Relaxed point defects in Ni2GaSi3 (Pn-3m)

Each is one defect in a periodic cell, named by the atoms that it adds and removes. Nearby atoms may have rearranged, and its site needn't be the most stable one. Unless it was free, the lattice is the bulk crystal's, which may come from another functional.

One interstitial H atom (Ga2HNi4Si6), relaxed in r2SCAN with the lattice free:
13
Lattice="5.6346 0.0087 0.0014 0.0085 5.5097 -0.0053 0.0016 -0.0047 5.2781" pbc="T T T"
Ni 2.842 2.728 0.006
Ga 1.382 1.336 1.242
Si 4.239 1.333 1.258
Si 1.397 4.105 1.254
Si 4.248 4.124 1.257
Ni 0.009 2.728 2.584
Ni 2.798 5.484 2.569
H 5.431 0.086 3.682
Si 1.485 1.41 3.897
Si 4.149 1.403 3.868
Si 1.465 4.046 3.9
Ga 4.155 4.038 3.876
Ni 0.013 5.463 5.139
